Relaxed surfaces of HfTiMnNiSi2 (P31m)

Miller indices refer to the conventional cell with roughly a = 6.3 Å, c = 7.3 Å. A slab's termination, or an adsorbate's site, needn't be the most stable one. Unless it was free, the lattice is the bulk crystal's, which may come from another functional.

A (10-11) slab (9 Hf, 9 Mn, 9 Ni, 18 Si and 9 Ti atoms, net moment 17.1 μB), relaxed in r2SCAN+rVV10 with the first 18 atoms held:
54
Lattice="6.2927 0 0 3.1463 9.1929 0 0 0 27.4273" pbc="T T F"
Ni 7.856 8.969 11.889
Si 6.293 3.752 12.56
Hf 7.627 6.089 12.638
Si 3.146 1.158 12.906
Ti 0.518 1.262 12.983
Mn 2.397 3.455 12.985
Ni 5.511 8.167 12.979
Hf 4.48 5.598 13.305
Si 3.146 7.95 13.394
Mn 4.645 2.685 14.03
Ti 7.607 9.106 14.816
Si 6.293 6.874 14.857
Mn 2.397 1.916 15.075
Hf 6.771 4.228 15.166
Si 3.146 4.278 15.203
Ni 2.365 6.541 15.187
Si 6.293 1.598 15.485
Ti 4.46 8.574 15.539
Ni 1.547 3.11 8.002
Si 3.132 7.17 8.039
Hf 1.255 0.399 8.307
Si 6.202 4.51 8.384
Mn 5.514 6.846 8.549
Ti 3.651 4.603 8.655
Ni 5.57 2.343 8.835
Si 3.297 2.031 8.853
Hf 7.631 8.902 8.931
Mn 7.821 5.935 9.507
Ti 1.335 3.16 10.397
Si 6.267 0.922 10.538
Mn 5.56 5.154 10.667
Ni 2.355 0.572 10.758
Hf 3.645 7.479 10.763
Si 6.341 7.518 10.799
Si 3.139 4.858 11.105
Ti 4.417 2.624 11.172
Ni 4.704 5.756 16.265
Si 3.133 0.504 16.952
Hf 4.451 2.849 17.012
Ni 2.367 4.904 17.325
Mn 5.53 0.188 17.351
Si 3.145 7.097 17.357
Ti 6.796 7.221 17.401
Hf 1.335 2.347 17.749
Si 6.283 4.697 17.72
Mn 4.651 8.627 18.513
Ti 4.494 5.812 19.137
Ni 5.485 3.177 19.33
Si 3.187 3.633 19.353
Hf 3.633 0.954 19.507
Si 6.311 1.021 19.647
Mn 8.636 7.883 19.6
Ti 7.647 5.405 19.671
Si 6.204 7.479 20.029

A (11-22) slab (15 Hf, 15 Mn, 15 Ni, 30 Si and 15 Ti atoms, net moment 30.2 μB), relaxed in r2SCAN+rVV10 with the first 28 atoms held:
90
Lattice="9.7164 0 0 0 10.8992 0 0 0 25.8787" pbc="T T F"
Hf 4.318 3.139 10.954
Hf 4.318 7.76 10.954
Si 6.975 3.633 11.074
Si 6.975 7.266 11.074
Si 1.984 1.817 11.187
Si 1.984 9.083 11.187
Si 5.539 0 12.295
Ni 7.933 0 12.311
Mn 2.964 5.45 12.321
Si 0.549 5.45 12.407
Ti 0.983 0 12.718
Hf 5.801 5.45 12.699
Ni 8.452 4.096 12.922
Ni 8.452 6.803 12.922
Mn 3.546 1.298 13.005
Mn 3.546 9.601 13.005
Ti 1.499 3.174 13.324
Ti 1.499 7.726 13.324
Hf 6.355 2.311 13.351
Hf 6.355 8.589 13.351
Si 9.013 1.817 13.471
Si 9.013 9.083 13.471
Si 4.022 3.633 13.584
Si 4.022 7.266 13.584
Mn 5.002 0 14.718
Ni 0.254 5.45 14.709
Si 7.576 5.45 14.692
Si 2.586 0 14.804
Si 1.318 0 7.426
Mn 8.334 5.45 7.506
Si 5.946 5.45 7.575
Ni 3.623 0 7.801
Hf 1.793 5.45 7.992
Ti 6.491 0 8.089
Mn 9.057 1.305 8.123
Mn 9.057 9.595 8.123
Ni 4.269 4.154 8.387
Ni 4.269 6.745 8.387
Si 4.849 1.889 8.487
Si 4.849 9.011 8.487
Hf 2.195 2.276 8.562
Ti 7.023 3.21 8.598
Si 9.6 3.645 8.574
Si 9.6 7.254 8.574
Ti 7.023 7.689 8.598
Hf 2.195 8.624 8.562
Ni 5.947 5.45 9.944
Mn 0.874 0 9.965
Si 8.182 0 10.006
Si 3.468 5.45 10.036
Hf 3.776 0 10.276
Ti 8.674 5.45 10.28
Ni 6.372 1.362 10.511
Mn 1.453 4.142 10.54
Mn 1.453 6.757 10.54
Ni 6.372 9.537 10.511
Ti 9.178 2.301 10.866
Ti 9.178 8.599 10.866
Hf 7.908 0 15.132
Ti 3.082 5.45 15.142
Ni 0.773 1.358 15.312
Ni 0.773 9.542 15.312
Mn 5.573 4.156 15.453
Mn 5.573 6.743 15.453
Ti 3.558 2.241 15.692
Ti 3.558 8.658 15.692
Hf 8.419 3.163 15.75
Si 1.342 3.635 15.796
Si 1.342 7.264 15.796
Hf 8.419 7.736 15.75
Si 6.094 1.795 15.948
Si 6.094 9.105 15.948
Si 0.01 0 17.14
Ni 2.386 0 17.148
Mn 7.092 5.45 17.174
Si 4.692 5.45 17.351
Ti 5.028 0 17.483
Ni 2.913 4.069 17.478
Hf 0.421 5.45 17.548
Ni 2.913 6.83 17.478
Mn 7.695 1.327 17.844
Mn 7.695 9.572 17.844
Hf 0.832 2.352 18.033
Ti 5.647 3.135 18.022
Ti 5.647 7.764 18.022
Hf 0.832 8.547 18.033
Si 3.418 1.871 18.307
Si 3.418 9.029 18.307
Si 8.235 3.689 18.47
Si 8.235 7.211 18.47

A (2-1-12) slab (15 Hf, 15 Mn, 15 Ni, 30 Si and 15 Ti atoms, net moment 28.9 μB), relaxed in r2SCAN+rVV10 with the first 30 atoms held:
90
Lattice="9.7164 0 0 0 10.8992 0 0 0 25.9496" pbc="T T F"
Ti 3.4 2.276 11.01
Hf 8.231 3.139 11.013
Hf 8.231 7.76 11.013
Ti 3.4 8.623 11.01
Si 5.588 3.633 11.145
Si 5.588 7.266 11.145
Si 0.862 1.817 11.258
Si 0.862 9.083 11.258
Mn 4.626 0 12.295
Si 2.114 5.45 12.322
Si 7.104 0 12.434
Ni 9.511 5.45 12.402
Ti 1.878 0 12.801
Hf 6.747 5.45 12.758
Ni 8.992 1.354 13.013
Mn 4.045 4.152 12.979
Mn 4.045 6.748 12.979
Ni 8.992 9.545 13.013
Hf 6.193 2.311 13.41
Ti 1.362 3.174 13.407
Ti 1.362 7.726 13.407
Hf 6.193 8.589 13.41
Si 3.55 1.817 13.542
Si 3.55 9.083 13.542
Si 8.541 3.633 13.655
Si 8.541 7.266 13.655
Si 0.077 0 14.719
Mn 2.589 5.45 14.692
Ni 7.474 0 14.8
Si 5.067 5.45 14.831
Mn 9.042 0 7.434
Si 6.381 5.45 7.428
Si 1.788 0 7.625
Hf 1.28 5.45 8.035
Ni 4.228 5.45 8.064
Ti 5.921 0 8.196
Mn 8.301 4.157 8.165
Mn 8.301 6.742 8.165
Ni 3.443 1.334 8.468
Ni 3.443 9.565 8.468
Si 7.747 1.826 8.558
Hf 0.719 2.287 8.646
Ti 5.558 3.191 8.644
Ti 5.558 7.708 8.644
Hf 0.719 8.612 8.646
Si 7.747 9.074 8.558
Si 3.015 3.587 8.694
Si 3.015 7.313 8.694
Mn 6.667 5.45 9.877
Si 9.217 5.45 10.044
Ni 1.799 0 10.076
Si 4.14 0 10.06
Hf 8.786 0 10.343
Ti 3.89 5.45 10.428
Mn 6.123 1.31 10.492
Mn 6.123 9.589 10.492
Ni 1.367 4.095 10.583
Ni 1.367 6.804 10.583
Hf 4.659 0 15.164
Ti 9.487 5.45 15.259
Mn 1.995 1.292 15.408
Ni 6.97 4.096 15.413
Ni 6.97 6.803 15.413
Mn 1.995 9.607 15.408
Ti 9.038 2.254 15.803
Hf 4.13 3.161 15.793
Hf 4.13 7.739 15.793
Ti 9.038 8.645 15.803
Si 1.502 3.644 15.927
Si 1.502 7.255 15.927
Si 6.497 1.8 15.975
Si 6.497 9.099 15.975
Mn 0.543 0 17.192
Ni 5.34 5.45 17.205
Si 7.638 5.45 17.226
Si 3.012 0 17.318
Ti 7.398 0 17.552
Ni 4.878 1.345 17.629
Hf 2.615 5.45 17.631
Ni 4.878 9.554 17.629
Mn 9.602 4.111 17.781
Mn 9.602 6.788 17.781
Ti 6.918 3.094 18.045
Ti 6.918 7.805 18.045
Hf 2.069 2.341 18.156
Hf 2.069 8.558 18.156
Si 9.08 1.773 18.447
Si 9.08 9.126 18.447
Si 4.442 3.565 18.481
Si 4.442 7.334 18.481

A (0001) slab (6 Hf, 6 Mn, 6 Ni, 12 Si and 6 Ti atoms, net moment 9.8 μB), relaxed in r2SCAN+rVV10 with the first 18 atoms held:
36
Lattice="6.2927 0 0 -3.1463 5.4496 0 0 0 27.9934" pbc="T T F"
Mn 1.499 0 11.112
Mn -0.749 1.298 11.112
Si 3.146 1.817 11.099
Si 0 3.633 11.099
Mn 2.397 4.152 11.112
Hf 3.625 0 13.028
Hf 1.334 2.311 13.028
Hf -1.812 3.139 13.028
Si 0 0 13.09
Ni 1.563 0 14.903
Ni -0.782 1.354 14.903
Ni 2.365 4.096 14.903
Si 3.146 1.817 14.975
Si 0 3.633 14.975
Si 0 0 16.619
Ti 3.665 0 16.749
Ti 1.314 2.276 16.749
Ti -1.832 3.174 16.749
Si 3.146 1.817 7.494
Si 0 3.633 7.494
Ni 1.729 0 7.778
Ni -0.865 1.498 7.778
Ni 2.282 3.952 7.778
Si 0 0 9.199
Ti 3.657 0 9.319
Ti 1.318 2.283 9.319
Ti -1.828 3.167 9.319
Mn 1.509 0 18.542
Mn -0.754 1.306 18.542
Si 3.146 1.817 18.463
Si 0 3.633 18.463
Mn 2.392 4.143 18.542
Hf 3.61 0 20.331
Hf 1.341 2.323 20.331
Hf -1.805 3.127 20.331
Si 0 0 20.516

A (11-21) slab (12 Hf, 12 Mn, 12 Ni, 24 Si and 12 Ti atoms, net moment 25.4 μB), relaxed in r2SCAN+rVV10 with the first 27 atoms held:
72
Lattice="9.7164 0 0 -3.6034 9.0235 0 0 0 26.3611" pbc="T T F"
Ni 7.427 1.551 11.125
Si 1.984 0.85 11.174
Si 6.06 6.866 11.174
Hf 4.627 0.657 11.648
Hf 7.219 4.483 11.648
Ni 0.267 4.766 11.863
Si 2.586 4.83 11.911
Ni 1.786 7.008 11.863
Ti 9.513 0.138 12.337
Mn 4.517 3.523 12.549
Si -0.704 2.671 12.554
Si 3.372 8.686 12.554
Ti 1.834 2.591 13.07
Ti 4.387 6.359 13.07
Si -0.102 6.652 13.291
Mn -2.58 6.763 13.375
Mn -1.124 8.912 13.375
Hf 6.665 2.067 13.756
Ni 1.786 5.373 14.021
Si 4.022 1.664 14.07
Si 6.06 4.671 14.07
Hf -1.014 4.478 14.543
Hf 1.578 8.304 14.543
Ni -0.252 1.806 14.758
Ni 4.342 8.588 14.758
Si -3.055 8.652 14.807
Ti 3.872 3.959 15.233
Si -2.2 8.073 7.413
Mn 0.449 1.35 7.543
Mn 5.026 8.106 7.543
Hf 4.633 3.444 8.087
Si 2.017 3.112 8.251
Si 3.971 5.996 8.251
Ni -0.461 6.895 8.458
Hf 3.074 0.681 8.748
Hf 6.621 5.916 8.748
Si 8.079 1.109 8.852
Ni 5.811 1.068 9.163
Ni 7.276 3.23 9.163
Ti 1.786 5.373 9.448
Si -0.747 4.825 9.513
Si 1.355 7.928 9.513
Mn -3.283 8.807 9.7
Ti 0.293 2.546 10.146
Ti 3.858 7.807 10.146
Mn 3.059 2.937 10.495
Si 5.496 2.859 10.501
Mn 4.52 5.094 10.495
Hf -1.003 7.262 10.843
Si 1.315 3.457 15.398
Si 3.39 6.52 15.398
Mn -1.084 7.317 15.401
Ti 2.366 1.103 15.928
Ti 5.966 6.417 15.928
Si 7.552 1.466 16.168
Mn 5.037 1.546 16.341
Mn 6.545 3.772 16.341
Hf 1.22 5.756 16.75
Ni 9.408 0.209 16.982
Si -1.474 5.519 16.976
Si 0.441 8.345 16.976
Hf -0.439 3.076 17.389
Hf 3.093 8.291 17.389
Ni 2.361 3.293 17.455
Ni 3.93 5.61 17.455
Si 4.571 3.486 17.833
Ti -1.967 7.915 17.808
Si 1.317 1.376 18.392
Mn 6.575 2.128 18.389
Si 5.324 7.291 18.392
Ti 3.788 1.174 18.634
Ti 6.427 5.07 18.634

A (11-20) slab (12 Hf, 12 Mn, 12 Ni, 24 Si and 12 Ti atoms, net moment 22.9 μB), relaxed in r2SCAN+rVV10 with the first 26 atoms held:
72
Lattice="7.4034 0 0 0 10.8992 0 0 0 26.7839" pbc="T T F"
Si 3.806 1.817 11.428
Si 7.333 1.817 11.428
Si 1.92 5.45 11.428
Si 5.449 5.45 11.428
Si 3.806 9.083 11.428
Si 7.333 9.083 11.428
Hf 1.858 0 11.906
Ti 5.579 0 11.946
Ti 5.579 3.174 12.742
Ti 5.579 7.726 12.742
Hf 1.858 3.139 12.762
Hf 1.858 7.76 12.762
Mn 7.346 5.45 12.927
Ni 3.734 5.45 12.991
Mn 7.346 1.298 13.825
Ni 3.734 1.354 13.793
Ni 3.734 9.545 13.793
Mn 7.346 9.601 13.825
Si 1.92 0 14.574
Si 5.449 0 14.574
Si 3.806 3.633 14.574
Si 7.333 3.633 14.574
Si 3.806 7.266 14.574
Si 7.333 7.266 14.574
Hf 1.858 5.45 15.053
Ti 5.579 5.45 15.093
Mn 7.331 1.389 7.411
Mn 7.331 9.51 7.411
Ni 3.704 1.367 7.873
Ni 3.704 9.532 7.873
Si 1.895 0 8.014
Si 5.452 0 8.138
Si 3.809 3.626 8.33
Si 7.31 3.693 8.31
Si 7.31 7.206 8.31
Si 3.809 7.273 8.33
Hf 1.878 5.45 8.72
Ti 5.532 5.45 8.814
Hf 1.848 2.266 9.557
Ti 5.58 2.259 9.57
Hf 1.848 8.633 9.557
Ti 5.58 8.64 9.57
Mn 7.342 0 9.729
Ni 3.827 0 9.975
Ni 3.715 4.098 10.71
Mn 7.361 4.154 10.712
Mn 7.361 6.745 10.712
Ni 3.715 6.802 10.71
Hf 1.828 2.306 15.913
Ti 5.62 2.272 15.891
Hf 1.828 8.593 15.913
Ti 5.62 8.627 15.891
Ni 3.689 0 16.148
Mn 7.39 0 16.14
Ni 3.722 4.079 16.883
Ni 3.722 6.82 16.883
Mn 7.342 4.116 17.048
Mn 7.342 6.783 17.048
Si 3.788 1.853 17.719
Si 1.883 5.45 17.655
Si 5.445 5.45 17.67
Si 3.788 9.046 17.719
Si 7.383 1.823 17.843
Si 7.383 9.077 17.843
Ti 5.581 0 17.912
Hf 1.89 0 18.203
Ti 5.55 3.247 18.908
Ti 5.55 7.652 18.908
Hf 1.946 3.224 19.023
Ni 3.648 5.45 19.034
Hf 1.946 7.676 19.023
Mn 7.37 5.45 19.371

A (10-12) slab (12 Hf, 12 Mn, 12 Ni, 24 Si and 12 Ti atoms, net moment 22.2 μB), relaxed in r2SCAN+rVV10 with the first 27 atoms held:
72
Lattice="6.2927 0 0 0 13.1759 0 0 0 27.2132" pbc="T T F"
Si 3.146 4.796 11.395
Si 0 7.222 11.733
Hf 0.478 0.696 11.825
Ti 3.665 7.295 11.841
Si 3.146 0.731 11.877
Si 3.146 9.783 12.271
Si 0 3.293 12.415
Ni 2.365 2.87 12.616
Mn 5.543 9.361 12.573
Ti 1.314 5.412 13.12
Hf 4.48 11.961 13.124
Mn 1.499 8.287 13.302
Ni 4.71 1.75 13.377
Ti 4.46 4.669 13.624
Hf 1.334 11.275 13.589
Mn 5.543 7.214 14.032
Ni 2.365 0.63 14.137
Si 3.146 6.778 14.313
Si 0 0.288 14.457
Si 3.146 2.714 14.795
Ti 0.518 2.787 14.903
Si 0 9.399 14.939
Hf 3.625 9.364 14.887
Si 0 5.275 15.333
Si 3.146 11.961 15.478
Mn 2.397 4.853 15.635
Ni 5.511 11.538 15.678
Ti 4.355 0.628 7.764
Mn 5.561 3.244 7.918
Si 3.073 2.762 8.099
Si 0.031 9.203 8.425
Ni 2.215 9.772 8.515
Si 3.19 11.741 8.588
Si 0.048 5.449 8.823
Hf 3.656 5.276 8.868
Ti 0.485 11.768 8.858
Si 0.102 1.155 9.123
Si 3.126 7.812 9.249
Mn 2.445 0.743 9.46
Ni 5.452 7.411 9.614
Ti 4.47 9.915 10.048
Hf 1.303 3.405 10.061
Mn 4.665 12.823 10.204
Ni 1.579 6.257 10.332
Hf 4.489 2.612 10.516
Ti 1.318 9.137 10.644
Mn 2.389 11.72 10.907
Ni 5.494 5.152 11.08
Si 6.281 11.284 11.279
Ti 4.438 0.898 16.199
Hf 1.327 7.466 16.209
Mn 4.64 3.758 16.341
Ni 1.573 10.436 16.459
Ti 1.328 0.135 16.716
Hf 4.48 6.7 16.659
Mn 2.388 2.645 17.123
Ni 5.559 9.273 17.178
Si 6.286 2.267 17.318
Si 3.299 8.914 17.602
Si 6.236 11.336 17.909
Ti 3.647 11.402 17.873
Hf 0.438 4.843 17.954
Si 3.063 4.784 18.01
Si 3.213 0.684 18.504
Ni 2.304 6.935 18.452
Mn 5.603 0.346 18.695
Si 6.235 7.457 18.654
Ti 1.346 9.499 18.97
Ni 4.698 5.772 19.131
Hf 4.523 2.94 19.185
Mn 1.58 12.3 19.447
Hf 1.282 2.075 19.567

A (2-1-11) slab (12 Hf, 12 Mn, 12 Ni, 24 Si and 12 Ti atoms, net moment 20.4 μB), relaxed in r2SCAN+rVV10 with the first 27 atoms held:
72
Lattice="9.7164 0 0 3.6034 9.0235 0 0 0 26.4061" pbc="T T F"
Si 7.625 0.777 11.133
Si 3.55 6.793 11.133
Ni 2.339 1.584 11.164
Ti 5.102 0.707 11.656
Ti 2.549 4.476 11.656
Si 7.104 4.813 11.911
Ni 9.499 4.8 11.901
Ni 7.98 7.041 11.901
Hf 0.242 0.164 12.327
Mn 5.112 3.463 12.517
Si 10.579 2.778 12.649
Si 6.503 8.794 12.649
Hf 7.921 2.575 13.115
Hf 5.329 6.401 13.115
Si 9.793 6.634 13.291
Mn 12.209 6.703 13.344
Mn 10.753 8.852 13.344
Ti 3.064 2.076 13.819
Si 5.588 1.591 14.028
Si 3.55 4.599 14.028
Ni 7.98 5.406 14.059
Ti 10.743 4.529 14.552
Ti 8.19 8.297 14.552
Ni 10.018 1.839 14.797
Ni 5.423 8.621 14.797
Si 12.745 8.634 14.807
Hf 5.883 3.986 15.223
Si 11.81 8.001 7.391
Mn 9.197 1.255 7.529
Mn 4.577 8.076 7.529
Si 7.601 2.974 8.212
Ti 5.111 3.463 8.235
Si 5.58 5.956 8.212
Ni 10.259 6.95 8.627
Si 1.695 1.149 8.708
Ti 6.637 0.654 8.776
Ti 3.069 5.922 8.776
Ni 3.95 1.067 9.206
Ni 2.456 3.272 9.206
Hf 7.947 5.383 9.383
Mn 12.777 8.656 9.581
Si 10.594 4.921 9.656
Si 8.499 8.013 9.656
Hf 9.489 2.55 10.161
Hf 5.887 7.867 10.161
Si 4.163 2.82 10.526
Mn 6.563 2.892 10.463
Mn 5.119 5.023 10.463
Ti 10.711 7.256 10.936
Mn 10.736 7.273 15.427
Si 8.542 3.571 15.493
Si 6.484 6.608 15.493
Hf 7.349 1.159 15.997
Hf 3.802 6.395 15.997
Si 2.129 1.443 16.179
Mn 4.557 1.476 16.311
Mn 3.061 3.685 16.311
Ti 8.586 5.817 16.696
Ni 0.318 0.215 16.994
Si 11.147 5.446 16.978
Si 9.192 8.333 16.978
Ti 10.193 3.092 17.334
Ti 6.651 8.32 17.334
Ni 7.432 3.394 17.532
Ni 5.908 5.644 17.532
Si 5.147 3.487 17.792
Hf 11.627 7.876 18.06
Mn 3.102 2.102 18.402
Si 8.535 1.494 18.471
Si 4.553 7.372 18.471
Hf 5.944 1.186 18.77
Hf 3.305 5.08 18.77

A (21-30) slab (15 Hf, 15 Mn, 15 Ni, 30 Si and 15 Ti atoms, net moment 30.4 μB), relaxed in r2SCAN+rVV10 with the first 28 atoms held:
90
Lattice="7.4034 0 0 0 16.6488 0 0 0 24.6122" pbc="T T F"
Hf 1.858 3.929 10.62
Ti 5.579 3.959 10.594
Si 1.92 11.892 10.933
Si 5.449 11.892 10.933
Si 3.806 8.324 11.62
Si 7.333 8.324 11.62
Hf 1.858 14.413 11.806
Ti 5.579 14.375 11.793
Mn 7.346 2.322 12.012
Ni 3.734 2.371 11.969
Si 3.806 4.757 12.306
Si 7.333 4.757 12.306
Hf 1.858 6.631 12.432
Mn 7.346 12.175 12.405
Ti 5.579 6.639 12.472
Ni 3.734 12.187 12.468
Ni 3.734 16.361 12.481
Mn 7.346 16.422 12.502
Hf 1.858 9.875 12.68
Ti 5.579 9.905 12.653
Si 1.92 1.189 12.993
Si 5.449 1.189 12.993
Si 3.806 14.27 13.679
Si 7.333 14.27 13.679
Hf 1.858 3.71 13.866
Ti 5.579 3.672 13.853
Ni 3.734 8.317 14.029
Mn 7.346 8.268 14.071
Si 7.323 13.216 7.582
Si 3.79 13.142 7.658
Hf 1.962 2.321 7.814
Ti 5.487 2.5 7.844
Mn 7.349 7.133 7.765
Mn 7.172 0.324 8.205
Ni 3.735 7.202 8.201
Si 3.808 9.559 8.246
Si 7.308 9.595 8.18
Mn 0.027 4.41 8.285
Hf 1.841 11.441 8.253
Ti 5.564 11.458 8.33
Ni 3.929 0.408 8.491
Hf 1.9 14.794 8.458
Ni 3.66 4.386 8.598
Ti 5.51 14.711 8.554
Si 5.454 5.812 8.665
Si 1.926 5.897 8.683
Si 7.345 2.366 9.581
Si 3.802 2.358 9.68
Hf 1.844 8.442 9.692
Ti 5.579 8.381 9.688
Mn 7.375 13.034 9.994
Ni 3.696 13.104 10.014
Si 7.337 15.425 10.222
Mn 7.316 6.194 10.294
Si 3.79 15.46 10.266
Hf 1.831 0.668 10.36
Ti 5.601 0.683 10.447
Ni 3.821 6.203 10.479
Ni 3.719 10.425 10.494
Mn 7.354 10.488 10.462
Si 3.796 10.677 14.328
Si 7.37 10.643 14.419
Hf 1.848 12.539 14.433
Ti 5.594 12.567 14.439
Ni 3.686 1.508 14.508
Mn 7.386 1.488 14.461
Ni 3.761 5.638 14.504
Mn 7.283 5.697 14.665
Ti 5.592 15.896 14.717
Hf 1.866 15.777 14.892
Si 1.862 7.105 14.993
Si 5.445 7.271 15.106
Si 7.371 3.541 15.826
Si 3.789 3.585 15.753
Hf 2.007 9.592 15.951
Ti 5.524 9.82 15.986
Ni 3.989 14.227 16.004
Mn 7.063 14.198 16.246
Ti 5.549 1.808 16.359
Ni 3.58 7.301 16.391
Ni 3.417 11.757 16.39
Si 7.333 0.037 16.516
Hf 1.919 1.814 16.533
Si 3.847 16.589 16.497
Ti 5.577 5.208 16.619
Hf 1.898 5.168 16.746
Mn 7.395 7.504 16.682
Mn 0.256 11.704 16.735
Si 1.978 13.572 16.91
Si 5.406 12.522 17.054
